Relaxed point defects in BaZrO3 (Pm-3m)

Each is one defect in a periodic cell, named by the atoms that it adds and removes. Nearby atoms may have rearranged, and its site needn't be the most stable one. Unless it was free, the lattice is the bulk crystal's, which may come from another functional.

One interstitial Cu atom (Ba12CuO36Zr12, charge +2, atomic moments summing to 0.9 μB), loosely relaxed in r2SCAN:
61
Lattice="4.2051 8.4101 4.2051 4.2051 4.2051 -8.4101 -4.2051 8.4101 -4.2051" pbc="T T T"
Zr 2.108 10.498 -10.48
Zr 2.112 14.765 -10.481
O 2.068 6.351 -8.42
Ba 0.003 8.417 -8.399
Ba 4.187 8.401 -8.413
O 2.096 10.585 -8.433
Ba -0.005 12.642 -8.427
O 2.1 14.695 -8.431
Ba 4.187 16.862 -8.409
O 4.202 10.489 -6.358
O -0.006 6.33 -6.295
Zr 2.1 6.325 -6.312
O 4.206 6.319 -6.327
O 2.119 8.436 -6.321
O 0.008 10.546 -6.308
Zr -2.112 10.563 -6.349
Zr 2.116 10.568 -6.334
O 2.159 12.642 -6.285
O 6.222 12.633 -6.306
O 0.008 14.67 -6.307
Zr 2.099 14.735 -6.312
O 4.191 14.799 -6.316
O 2.043 16.827 -6.336
O 4.192 18.922 -6.314
O -2.092 8.429 -6.162
Ba 0.012 4.25 -4.211
O 2.132 6.3 -4.203
O -2.112 6.474 -4.206
Cu -2.106 8.43 -4.211
Ba 0.498 8.446 -4.19
Ba 4.249 8.437 -4.2
O -2.099 10.386 -4.212
O 6.252 10.493 -4.215
O 2.154 10.567 -4.203
Ba 0.01 12.609 -4.215
Ba 4.161 12.623 -4.215
Ba 7.905 12.615 -4.229
O 2.101 14.774 -4.192
O 2.104 18.885 -4.19
O -2.118 8.427 -2.257
O 0.012 6.343 -2.109
Zr 2.126 6.303 -2.076
O 2.183 8.427 -2.112
O 0.014 10.507 -2.122
Zr 6.289 10.492 -2.084
Zr 2.125 10.554 -2.07
O 4.203 10.571 -2.06
O 6.288 12.624 -2.094
Zr 2.089 14.705 -2.142
O -0.018 14.758 -2.091
O 2.093 4.201 -2.039
O 2.093 12.656 -2.025
O 2.117 6.355 -0.007
Ba 0.022 8.433 -0.012
Ba 4.177 8.42 0.002
O 2.083 10.5 0
O 2.106 4.2 2.017
O 2.106 12.654 2.03
Zr 2.076 6.301 2.063
O 4.188 10.51 2.101
Zr 2.074 10.552 2.069

One interstitial Cl atom (Ba12ClO36Zr12, charge -1), loosely relaxed in r2SCAN:
61
Lattice="4.2051 8.4101 4.2051 4.2051 4.2051 -8.4101 -4.2051 8.4101 -4.2051" pbc="T T T"
O 1.978 12.6 -10.629
Zr 2.099 10.511 -10.509
O 2.201 8.401 -10.408
Ba 0.018 8.384 -8.388
Ba 4.149 8.95 -8.395
O -2.007 10.499 -8.381
O 2.109 10.631 -8.412
Ba 0 12.594 -8.397
Ba 4.215 12.7 -8.379
O 2.19 14.694 -8.41
Ba 4.213 16.699 -8.394
Ba 4.144 20.442 -8.389
O 0.013 10.493 -6.484
O 4.231 14.725 -6.364
Zr 2.182 6.283 -6.322
O 2.136 8.412 -6.335
Zr 2.033 10.534 -6.256
Zr 6.296 10.48 -6.301
O 4.196 10.566 -6.268
O 0.008 14.658 -6.339
Zr 2.142 14.706 -6.332
O 2.044 16.788 -6.273
O 4.205 18.78 -6.297
O 0.01 6.29 -6.217
O -2.142 8.384 -6.209
Zr -2.111 10.497 -6.192
O 2.111 12.62 -6.243
O 6.356 12.588 -6.221
O 4.174 6.317 -5.808
Ba 0.019 4.189 -4.185
O 1.99 6.231 -4.178
Ba 0.054 8.336 -4.2
Ba 4.226 8.403 -4.189
O 6.259 10.389 -4.191
O -1.281 10.507 -4.197
O 2.047 10.489 -4.185
Ba 4.228 12.603 -4.191
Ba 0.045 12.668 -4.19
O 2.174 14.741 -4.19
O 6.004 14.684 -4.176
Zr -2.116 10.491 -2.199
Zr 2.137 6.307 -2.136
O -0.009 6.409 -2.083
O 2.167 8.4 -2.124
Zr 2.074 10.494 -2.062
O 2.109 12.588 -2.129
O 6.37 12.569 -2.143
O -0.003 14.632 -2.119
Zr 2.171 14.679 -2.109
O 2.033 4.196 -1.996
O 4.198 10.53 -2.019
Zr 6.277 10.459 -2.002
O -0.001 10.462 -1.908
Cl 0.405 2.083 0.002
O 2.094 6.391 0.011
Ba 4.213 8.374 0.02
O 2.009 10.5 0.028
O 2.083 14.583 0.014
O 4.2 10.468 1.617
O 2.037 4.18 2.01
Zr 2.194 10.498 2.161

One interstitial Cl atom (Ba12ClO36Zr12, charge +1), loosely relaxed in r2SCAN:
61
Lattice="4.2051 8.4101 4.2051 4.2051 4.2051 -8.4101 -4.2051 8.4101 -4.2051" pbc="T T T"
O 0.002 11.169 -10.516
O 2.131 6.272 -8.4
Ba -0.021 8.45 -8.389
O -2.035 10.549 -8.396
O 2.059 10.543 -8.396
Ba 4.236 12.614 -8.357
O 2.089 14.707 -8.423
Ba 0.017 12.507 -7.9
Cl 4.21 4.96 -6.302
Zr 1.953 6.3 -6.31
O -0.033 6.525 -6.305
O 4.211 6.714 -6.296
O 2.082 8.406 -6.325
Zr -2.131 10.496 -6.271
Zr 2.129 10.464 -6.273
O 4.209 10.496 -6.318
O 4.207 14.643 -6.313
Zr 2.134 14.77 -6.306
Zr 6.271 14.77 -6.312
O 2.296 16.884 -6.324
O 6.115 16.886 -6.281
O -0.01 10.446 -6.203
O 2.087 12.619 -6.24
Ba 4.188 12.604 -4.274
Ba -0.038 4.2 -4.163
O 2.134 6.269 -4.22
Ba 0.034 8.428 -4.223
Ba 4.233 8.416 -4.154
O -2.172 10.445 -4.171
O 2.162 10.483 -4.189
O 6.338 10.538 -4.216
Ba 0.03 12.641 -4.175
O 2.13 14.743 -4.221
O 0.011 14.623 -2.182
O 2.015 16.823 -2.176
O -0.024 2.194 -2.133
O -0.002 6.125 -2.132
Zr 2.073 6.326 -2.102
Zr -2.067 6.417 -2.094
O 4.216 6.404 -2.073
O -1.574 8.41 -2.086
O 1.976 8.409 -2.085
O 4.219 10.297 -2.064
Zr -1.93 10.506 -2.097
Zr 2.154 10.514 -2.095
Zr 6.277 10.624 -2.093
O 0.06 10.726 -2.122
O -2.064 12.613 -2.112
O 2.272 12.623 -2.139
O 5.775 12.611 -2.109
Zr 2.114 14.69 -2.134
O 2.158 4.194 -2.01
Ba -0.022 4.214 -0.046
O 2.073 6.307 -0.014
Ba 4.202 8.41 -0.038
O 2.09 10.572 0
Ba 0.011 12.642 -0.01
O 2.049 14.721 -0.009
O 2.124 8.415 2.025
Zr 2.078 6.26 2.064
Ba 4.167 8.279 3.712

One interstitial Cl atom (Ba12ClO36Zr12, atomic moments summing to 0.9 μB), loosely relaxed in r2SCAN:
61
Lattice="4.2051 8.4101 4.2051 4.2051 4.2051 -8.4101 -4.2051 8.4101 -4.2051" pbc="T T T"
O 2.071 8.433 -10.479
O 2.149 6.275 -8.406
Ba -0.004 8.47 -8.426
O -2.044 10.553 -8.388
O 2.086 10.561 -8.394
Ba 4.21 12.629 -8.382
O 2.073 14.701 -8.41
Ba 4.211 16.878 -8.391
Ba 0.015 12.537 -7.905
Cl 4.206 4.948 -6.292
Zr 2.048 6.341 -6.312
O -0.002 6.435 -6.305
O 4.217 7.103 -6.298
O 1.949 8.433 -6.346
Zr -2.119 10.502 -6.278
Zr 2.133 10.469 -6.27
O 4.207 10.451 -6.31
O 4.206 14.716 -6.308
Zr 2.123 14.76 -6.293
Zr 6.285 14.76 -6.318
O 2.126 16.843 -6.319
O 4.205 18.936 -6.328
O -0.012 10.499 -6.198
O 2.114 12.616 -6.246
Ba -0.019 4.21 -4.192
O 2.162 6.302 -4.217
Ba 0.006 8.426 -4.213
O -2.181 10.475 -4.179
O 2.154 10.487 -4.185
O 6.31 10.55 -4.222
Ba 0.023 12.634 -4.152
Ba 4.214 12.616 -4.238
O 2.146 14.738 -4.216
Ba 4.234 8.46 -4.074
O 0.01 6.17 -2.162
O 0.021 14.682 -2.196
O 2.076 16.827 -2.163
Zr 2.065 6.328 -2.106
Zr -2.109 6.4 -2.109
O -1.638 8.399 -2.093
O 2.014 8.409 -2.082
Zr -2.03 10.539 -2.094
Zr 2.118 10.522 -2.085
Zr 6.312 10.609 -2.088
O 0.026 10.651 -2.119
O -1.929 12.639 -2.094
O 2.21 12.624 -2.136
O 5.843 12.601 -2.105
Zr 2.146 14.7 -2.135
O 2.125 4.197 -2.033
O 4.205 6.346 -2.042
O 4.193 10.36 -2.039
Ba -0.028 4.253 -0.122
O 2.052 6.309 -0.015
Ba 4.21 8.415 -0.046
O 2.07 10.562 0.003
O 2.072 14.733 -0.026
O 2.099 8.41 2.035
O 4.195 10.533 2.047
Zr 2.076 6.264 2.064
Ba 4.178 8.293 3.712

One interstitial Cl atom (Ba12ClO36Zr12, charge +2, atomic moments summing to 0.9 μB), loosely relaxed in r2SCAN:
61
Lattice="4.2051 8.4101 4.2051 4.2051 4.2051 -8.4101 -4.2051 8.4101 -4.2051" pbc="T T T"
Cl 0.024 12.617 -10.493
O 1.926 12.618 -10.488
O 2.136 6.314 -8.398
Ba -0.006 8.419 -8.361
O 2.092 10.521 -8.386
O -2.026 10.56 -8.399
Ba 4.196 12.632 -8.385
O 2.088 14.71 -8.384
Ba 0.011 12.648 -7.794
O 2.313 4.215 -6.294
Zr 2.093 6.408 -6.289
O 4.212 6.691 -6.266
O -2.003 8.405 -6.333
O 1.956 8.424 -6.274
O 4.21 10.404 -6.272
Zr -2.093 10.521 -6.289
Zr 2.14 10.504 -6.259
Zr 6.279 10.502 -6.318
O 6.225 12.622 -6.339
Zr 2.151 14.747 -6.261
Zr 6.289 14.741 -6.319
O 4.22 14.839 -6.306
O 1.994 16.827 -6.283
O 4.219 18.564 -6.311
O 0.009 10.566 -6.189
O 2.204 12.625 -6.24
O 0.005 14.713 -6.175
Ba 0.038 4.194 -4.18
O -2.118 6.329 -4.196
O 2.139 6.301 -4.176
Ba -0.018 8.44 -4.195
O -2.162 10.48 -4.179
O 2.146 10.506 -4.173
O 6.34 10.537 -4.195
Ba 4.234 12.618 -4.193
O 2.19 14.72 -4.186
Ba 4.194 8.427 -4.147
Ba 0.023 12.642 -4.124
O 0.016 14.743 -2.198
O -1.943 4.207 -2.099
Zr -2.063 6.22 -2.084
Zr 2.07 6.365 -2.066
O -0.024 6.47 -2.096
O 2.2 8.434 -2.069
O -0.02 10.405 -2.105
Zr 6.294 10.436 -2.089
Zr 2.11 10.521 -2.084
Zr -2.076 10.611 -2.08
O 4.243 10.637 -2.062
O -1.962 12.628 -2.091
O 2.022 12.609 -2.099
O 4.252 14.57 -2.074
Zr 2.157 14.678 -2.102
O 2.024 4.228 -2.041
Ba 0.029 4.211 -0.012
O 2.035 6.323 0.017
Ba 4.202 8.402 -0.046
O 2.078 10.538 0.004
Ba 0.029 12.617 -0.021
O 4.215 10.478 2.019
Ba 4.211 8.398 3.626

One interstitial Cl atom (Ba26ClO78Zr26, charge +3), relaxed in r2SCAN:
131
Lattice="12.6152 4.2051 0 0 12.6152 -4.2051 4.2051 0 12.6152" pbc="T T T"
O 2.016 8.435 -2.103
O 6.294 8.439 -2.088
Zr 2.202 10.429 -2.101
Zr 6.341 10.537 -2.107
Zr 10.528 10.505 -2.107
O 4.195 10.618 -2.102
O 8.421 10.556 -2.099
O 1.892 12.613 -2.097
O 6.355 12.631 -2.102
O 10.613 12.641 -2.096
Zr 10.423 14.639 -2.101
O 8.423 14.8 -2.103
O 12.621 14.937 -2.106
Ba 8.392 4.214 -0.054
O 2.1 2.096 0
O 6.308 2.108 0.005
Ba 4.233 4.236 -0.036
O 2.105 6.312 0.001
O 6.317 6.307 0.004
O 10.515 6.311 -0.003
Ba 4.242 8.386 0.035
Ba 8.384 8.434 -0.029
Ba 12.617 8.426 -0.048
O 2.103 10.515 -0.002
O 6.304 10.517 -0.004
O 10.514 10.515 -0.002
Ba 8.385 12.589 0.038
O 10.523 14.726 -0.002
Ba 4.229 12.613 0.056
Ba 12.615 12.6 0.051
O 4.187 2.008 2.103
Zr 6.302 2.103 2.102
Zr 2.178 2.192 2.1
O 2.026 4.189 2.094
O 6.261 4.191 2.102
O 10.704 4.201 2.095
Cl 12.626 4.189 2.101
O 12.618 6.13 2.104
O 8.428 6.206 2.102
Zr 2.095 6.324 2.105
O 4.201 6.277 2.099
Zr 6.286 6.287 2.108
Zr 10.435 6.384 2.101
O 2.123 8.398 2.097
O 6.327 8.386 2.088
O 10.591 8.39 2.102
Zr 2.136 10.478 2.126
O 4.218 10.49 2.111
Zr 6.325 10.492 2.101
O 8.423 10.477 2.085
Zr 10.52 10.525 2.101
O 12.617 10.537 2.093
O 6.303 12.606 2.1
O 10.499 12.604 2.102
O 8.409 14.701 2.088
Zr 10.483 14.687 2.131
O 2.141 12.615 2.166
O 12.617 14.679 2.156
Ba 4.211 12.613 4.125
O 2.103 2.103 4.203
O 6.306 2.101 4.199
Ba 4.233 4.232 4.244
O 2.106 6.292 4.201
O 6.32 6.306 4.204
O 10.513 6.3 4.206
Ba 4.218 8.403 4.216
Ba 8.394 8.419 4.225
O 6.339 10.484 4.195
O 10.513 10.499 4.2
Ba 8.4 12.605 4.208
Ba 12.605 12.61 4.203
O 10.489 14.695 4.214
O 14.72 14.675 4.204
Ba 8.399 4.207 4.26
Ba 12.616 8.425 4.253
Ba 12.618 4.209 4.809
O 6.34 12.621 6.242
O 4.216 2.108 6.315
Zr 6.317 2.105 6.306
O 6.321 4.209 6.29
O 4.21 6.328 6.31
Zr 6.309 6.306 6.314
O 8.408 6.322 6.314
Zr 10.485 6.343 6.332
Zr 14.751 6.35 6.328
O 6.324 8.409 6.304
O 10.498 8.417 6.311
O 14.74 8.422 6.306
O 4.208 10.484 6.253
Zr 6.339 10.483 6.284
O 8.415 10.505 6.303
Zr 10.515 10.519 6.301
O 12.614 10.499 6.305
Zr 14.719 10.516 6.306
O 10.502 12.616 6.324
O 14.7 12.61 6.307
Zr 10.508 14.722 6.308
O 12.609 14.718 6.301
Zr 14.689 14.682 6.286
O 10.484 4.205 6.374
O 12.616 6.345 6.364
Ba 4.201 12.627 7.805
O 6.336 2.13 8.399
Ba 4.22 4.215 8.411
Ba 8.425 4.22 8.405
O 6.312 6.326 8.415
O 10.484 6.341 8.421
O 14.72 6.356 8.409
Ba 4.205 8.398 8.356
Ba 8.435 8.402 8.384
Ba 12.607 8.424 8.397
O 6.31 10.523 8.413
O 10.506 10.518 8.411
O 14.718 10.536 8.412
Ba 8.426 12.62 8.351
Ba 12.589 12.593 8.368
O 14.722 14.719 8.412
Ba 12.614 4.213 8.49
O 14.682 4.212 10.447
O 4.208 2.149 10.457
Zr 6.343 2.137 10.482
O 8.416 2.123 10.523
O 6.327 4.22 10.514
O 10.52 4.22 10.514
O 4.208 6.283 10.52
Zr 6.304 6.296 10.514
Zr 10.5 6.333 10.514
O 12.606 6.335 10.501
Zr 14.687 6.35 10.487
O 8.401 6.352 10.531
O 14.7 8.43 10.516

One interstitial N atom (Ba12NO36Zr12, charge +1, atomic moments summing to 1.5 μB), loosely relaxed in r2SCAN:
61
Lattice="4.2051 8.4101 4.2051 4.2051 4.2051 -8.4101 -4.2051 8.4101 -4.2051" pbc="T T T"
Zr 2.082 10.518 -10.494
O 2.071 12.637 -10.494
Zr 2.097 14.713 -10.288
O 2.152 6.35 -8.403
Ba 0.028 8.379 -8.4
Ba 4.095 8.495 -8.395
O 2.135 10.486 -8.406
Ba -0.009 12.601 -8.399
Ba 4.216 12.584 -8.37
Ba 4.24 16.803 -8.372
O 2.047 14.788 -8.324
Zr -2.114 10.5 -6.505
O -0.021 10.512 -6.501
O -0.007 6.287 -6.279
Zr 2.113 6.269 -6.306
O -2.104 8.429 -6.298
Zr 2.049 10.503 -6.288
O 4.171 10.466 -6.251
Zr 6.267 10.463 -6.315
O 2.111 12.609 -6.312
O 4.197 14.719 -6.295
Zr 6.308 14.692 -6.3
O 4.18 18.906 -6.283
O 2.068 8.388 -6.242
O 6.256 12.579 -6.223
O -0.014 14.674 -6.245
Zr 2.099 14.715 -6.232
O 2.068 16.807 -6.195
O 4.189 6.306 -6.148
O 2.07 6.191 -4.182
O -2.137 6.327 -4.187
Ba 0.087 8.249 -4.187
Ba 4.143 8.394 -4.167
N -2.691 10.435 -4.182
O 6.316 10.374 -4.218
O -1.414 10.465 -4.205
O 1.959 10.541 -4.191
Ba 8.279 12.466 -4.215
Ba 4.182 12.596 -4.182
Ba 0.063 12.712 -4.167
O 2.119 14.669 -4.163
O 2.101 8.377 -2.159
O 4.169 10.507 -2.153
O 6.292 12.585 -2.202
O -0.017 6.292 -2.111
Zr 2.09 6.257 -2.082
Zr 2.059 10.493 -2.086
Zr 6.268 10.476 -2.149
O -0.02 14.718 -2.114
Zr 2.099 14.726 -2.067
O 2.08 4.152 -1.953
O 2.077 12.608 -2.041
O -0.023 10.488 -1.902
O 6.237 10.603 -0.057
O 2.049 6.374 0.013
Ba 4.135 8.389 -0.007
O 2.116 10.434 0.013
Ba 4.141 12.6 -0.013
O 2.095 4.151 1.971
O 4.192 10.483 1.998
O 2.081 12.607 2.077

One interstitial N atom (Ba12NO36Zr12, charge +3), loosely relaxed in r2SCAN:
61
Lattice="4.2051 8.4101 4.2051 4.2051 4.2051 -8.4101 -4.2051 8.4101 -4.2051" pbc="T T T"
Zr 2.094 10.393 -10.492
O 1.701 12.79 -10.481
N 0.434 13.048 -10.477
O 2.094 14.704 -8.467
O 2.198 6.297 -8.382
O -2.07 10.538 -8.368
O 2.096 10.598 -8.417
Ba 4.243 12.632 -8.35
Ba 4.253 16.882 -8.339
Ba -0.1 12.521 -7.995
O 4.376 5.896 -6.275
Zr 1.958 6.288 -6.305
O -0.01 6.406 -6.278
O 2.27 8.372 -6.3
O 6.175 8.458 -6.321
Zr -2.136 10.483 -6.256
Zr 2.136 10.492 -6.282
Zr 6.271 10.549 -6.335
O 4.205 10.589 -6.31
O 2.08 12.618 -6.275
O -0.003 14.709 -6.266
Zr 2.118 14.743 -6.306
Zr 6.3 14.717 -6.309
O 4.216 14.75 -6.302
O 2.089 16.823 -6.316
O 4.224 18.795 -6.295
O 0 10.459 -6.23
Ba 0.038 4.164 -4.189
O 2.181 6.299 -4.217
O -2.144 6.405 -4.171
Ba 0.052 8.426 -4.225
O 2.143 10.521 -4.19
O 6.338 10.536 -4.217
Ba 4.188 12.607 -4.218
Ba 0.09 12.698 -4.242
O 2.125 14.723 -4.201
Ba 4.146 16.841 -4.189
Ba 4.211 8.458 -4.126
O -2.148 10.45 -4.106
O -2.03 4.214 -2.091
Zr 2.087 6.361 -2.088
O -0.044 6.481 -2.11
O 2.138 8.432 -2.096
O 0.075 10.494 -2.108
Zr 2.2 10.532 -2.08
O 4.244 10.475 -2.086
Zr 6.355 10.554 -2.097
Zr -1.832 10.773 -2.086
O 2.152 12.636 -2.078
O 6.185 12.63 -2.098
O -0.015 14.67 -2.137
Zr 2.081 14.711 -2.097
O 2.06 16.818 -2.116
O 2.047 4.212 -2.036
Ba -0.001 4.235 -0.03
O 2.062 6.327 -0.004
Ba 4.235 8.426 -0.048
O 2.12 10.553 0.017
O 2.089 8.426 2.069
O 4.201 10.501 2.112
Ba 4.114 8.318 3.86

One interstitial N atom (Ba26NO78Zr26, charge -3), relaxed in r2SCAN:
131
Lattice="12.6152 4.2051 0 0 12.6152 -4.2051 4.2051 0 12.6152" pbc="T T T"
O 2.093 8.412 -2.108
O 6.34 8.406 -2.096
Zr 2.1 10.542 -2.105
O 4.219 10.475 -2.102
Zr 6.315 10.498 -2.096
O 8.408 10.522 -2.106
Zr 10.496 10.53 -2.111
O 12.594 10.536 -2.083
O 6.319 12.606 -2.111
O 10.492 12.619 -2.096
Zr 10.493 14.709 -2.085
O 12.594 14.7 -2.125
O 8.405 14.709 -2.038
O 2.11 12.541 -1.768
N 2.098 0.972 -0.002
O 2.096 3.349 0.003
Ba 8.413 4.205 -0.002
Ba 4.358 4.306 -0.001
O 6.369 6.327 -0.008
O 10.414 6.319 0.004
O 2.106 6.382 0.009
Ba 4.172 8.414 -0.009
Ba 8.392 8.409 0.004
Ba 12.454 8.516 0.006
O 2.078 10.374 0.029
O 6.331 10.501 -0.009
O 10.457 10.557 0.006
Ba 8.389 12.623 0.014
Ba 12.644 12.623 0
Ba 4.149 12.67 -0.03
O 10.534 14.71 0.007
Zr 2.1 2.088 1.72
O 4.213 2.12 2.018
O 12.601 6.312 2.035
Zr 6.294 2.1 2.107
O 6.336 4.211 2.091
O 10.476 4.202 2.106
Zr 2.101 6.27 2.108
O 4.22 6.324 2.092
Zr 6.32 6.325 2.113
O 8.411 6.322 2.139
Zr 10.518 6.311 2.098
O 6.311 8.406 2.055
O 10.497 8.422 2.103
Zr 2.103 10.496 2.103
O 4.202 10.521 2.083
Zr 6.293 10.517 2.106
O 8.401 10.512 2.114
Zr 10.488 10.54 2.12
O 12.596 10.545 2.091
O 6.327 12.604 2.106
O 10.502 12.627 2.113
Zr 10.512 14.728 2.106
O 12.608 14.711 2.147
O 14.691 16.806 2.099
O 2.107 8.417 2.175
O 2.097 4.276 2.386
O 2.1 2.102 4.243
O 6.262 2.102 4.188
Ba 4.148 4.143 4.167
Ba 8.39 4.199 4.212
Ba 12.677 4.252 4.17
O 6.309 6.317 4.194
O 10.539 6.298 4.2
Ba 4.201 8.408 4.207
Ba 8.392 8.421 4.213
Ba 12.677 8.352 4.161
O 6.292 10.385 4.171
O 10.517 10.513 4.206
O 14.713 10.611 4.238
Ba 12.629 12.604 4.2
Ba 4.245 12.67 4.234
Ba 8.346 12.67 4.244
O 10.459 14.723 4.211
O 14.732 14.716 4.219
O 6.293 12.542 5.969
O 12.609 14.718 6.248
O 4.202 2.091 6.318
O 8.413 2.112 6.254
O 6.312 4.217 6.307
O 10.516 4.205 6.309
O 4.202 6.317 6.31
Zr 6.299 6.321 6.309
O 8.411 6.3 6.288
Zr 10.507 6.298 6.305
O 12.606 6.311 6.341
Zr 14.718 6.301 6.254
O 6.314 8.402 6.255
O 10.502 8.397 6.29
O 14.709 8.417 6.315
O 4.186 10.475 6.334
O 8.422 10.492 6.303
Zr 10.529 10.485 6.295
O 12.619 10.497 6.308
Zr 14.727 10.505 6.306
Zr 6.302 10.553 6.299
O 10.54 12.604 6.31
O 14.693 12.616 6.34
Zr 10.503 14.712 6.313
Zr 14.702 14.7 6.301
Zr 6.301 2.109 6.361
O 6.321 2.105 8.373
Ba 12.63 4.207 8.405
O 10.509 6.32 8.404
O 14.738 6.302 8.429
O 6.305 6.422 8.386
Ba 4.235 8.407 8.42
Ba 8.371 8.405 8.41
Ba 12.629 8.401 8.396
O 6.316 10.449 8.402
O 10.563 10.443 8.406
O 14.703 10.528 8.42
Ba 8.54 12.513 8.406
Ba 12.623 12.615 8.406
O 10.625 14.726 8.407
O 14.619 14.677 8.419
Ba 16.68 16.722 8.41
Ba 4.265 4.147 8.454
Ba 8.337 4.155 8.455
O 6.31 4.281 10.236
O 10.529 4.209 10.509
O 14.697 4.199 10.525
Zr 6.305 6.283 10.521
O 8.427 6.338 10.523
Zr 10.528 6.318 10.493
O 12.616 6.303 10.474
Zr 14.726 6.308 10.51
O 14.689 8.421 10.521
O 4.192 2.119 10.584
O 8.42 2.104 10.595
Zr 6.303 2.095 10.896

One interstitial N atom (Ba26NO78Zr26, charge -1), loosely relaxed in r2SCAN:
131
Lattice="12.6152 4.2051 0 0 12.6152 -4.2051 4.2051 0 12.6152" pbc="T T T"
O 2.106 8.414 -2.1
O 6.321 8.414 -2.103
Zr 2.105 10.536 -2.094
O 4.215 10.504 -2.11
Zr 6.313 10.511 -2.101
O 8.409 10.52 -2.102
Zr 10.503 10.53 -2.11
O 12.605 10.535 -2.094
O 6.314 12.619 -2.111
O 10.495 12.623 -2.104
O 8.409 14.727 -2.079
Zr 10.506 14.719 -2.093
O 12.608 14.702 -2.112
O 2.099 12.579 -1.889
N 2.105 1.454 -0.002
O 2.102 2.935 0.001
Ba 8.414 4.211 -0.001
Ba 4.328 4.28 0.001
O 2.104 6.25 0
O 6.343 6.322 -0.007
O 10.477 6.319 -0.001
Ba 4.19 8.415 -0.002
Ba 8.401 8.414 0.002
Ba 12.493 8.488 -0.004
O 2.099 10.44 0.019
O 6.312 10.51 -0.008
O 10.487 10.539 0.001
Ba 4.186 12.628 -0.002
Ba 8.403 12.625 0.01
Ba 12.627 12.618 -0.004
O 10.516 14.719 0.002
Zr 2.104 2.105 2.052
O 4.212 2.128 2.089
Zr 6.304 2.11 2.107
O 6.323 4.217 2.094
O 10.51 4.211 2.096
Zr 2.107 6.286 2.113
O 4.218 6.325 2.089
Zr 6.319 6.326 2.108
O 8.414 6.314 2.119
Zr 10.516 6.318 2.104
O 12.609 6.341 2.085
O 2.098 8.412 2.11
O 6.321 8.413 2.073
O 10.496 8.426 2.094
Zr 2.104 10.507 2.104
O 4.204 10.514 2.1
Zr 6.302 10.517 2.101
O 8.406 10.528 2.104
Zr 10.502 10.535 2.111
O 12.609 10.524 2.092
O 6.31 12.614 2.099
O 10.515 12.628 2.106
Zr 10.513 14.728 2.102
O 12.614 14.722 2.111
O 2.108 4.248 2.336
O 2.1 2.072 4.215
O 6.302 2.109 4.202
Ba 4.196 4.198 4.202
Ba 8.403 4.208 4.214
Ba 12.637 4.21 4.199
O 6.31 6.322 4.199
O 10.524 6.308 4.203
Ba 4.205 8.415 4.204
Ba 8.406 8.423 4.211
Ba 12.635 8.404 4.195
O 6.307 10.442 4.182
O 10.514 10.519 4.205
O 14.719 10.6 4.225
Ba 4.215 12.629 4.205
Ba 8.388 12.63 4.212
Ba 12.623 12.612 4.2
O 10.503 14.725 4.205
O 14.715 14.705 4.212
O 6.311 12.581 6.09
O 4.205 2.108 6.306
Zr 6.305 2.107 6.324
O 8.41 2.107 6.299
O 6.316 4.213 6.323
O 10.512 4.21 6.305
O 14.712 4.202 6.308
O 4.206 6.31 6.308
Zr 6.306 6.322 6.309
O 8.412 6.315 6.296
Zr 10.512 6.309 6.305
O 12.615 6.309 6.314
Zr 14.72 6.307 6.29
O 6.308 8.416 6.295
O 10.516 8.408 6.3
O 14.71 8.417 6.29
O 4.195 10.508 6.317
Zr 6.304 10.541 6.294
O 8.417 10.501 6.316
Zr 10.521 10.503 6.303
O 12.619 10.518 6.304
Zr 14.723 10.518 6.304
O 10.514 12.615 6.314
O 14.712 12.622 6.337
Zr 10.512 14.721 6.304
O 12.614 14.72 6.286
Zr 14.712 14.711 6.306
O 6.31 2.077 8.398
Ba 4.222 4.199 8.411
Ba 8.392 4.204 8.417
Ba 12.624 4.21 8.4
O 10.51 6.318 8.405
O 14.724 6.313 8.412
O 6.313 6.396 8.391
Ba 4.221 8.416 8.411
Ba 8.397 8.417 8.414
Ba 12.623 8.414 8.395
O 10.548 10.488 8.407
O 14.713 10.519 8.414
O 6.308 10.566 8.408
Ba 8.497 12.568 8.412
Ba 12.621 12.626 8.404
O 14.673 14.706 8.416
Ba 16.736 16.772 8.408
O 6.303 4.249 10.281
O 4.2 2.127 10.525
O 8.418 2.136 10.527
O 10.535 4.214 10.516
O 14.708 4.208 10.521
Zr 6.306 6.291 10.503
O 8.42 6.32 10.523
Zr 10.524 6.321 10.497
O 12.619 6.32 10.49
Zr 14.724 6.314 10.506
O 14.707 8.423 10.52
Zr 6.308 2.108 10.561
O 10.551 2.116 12.613
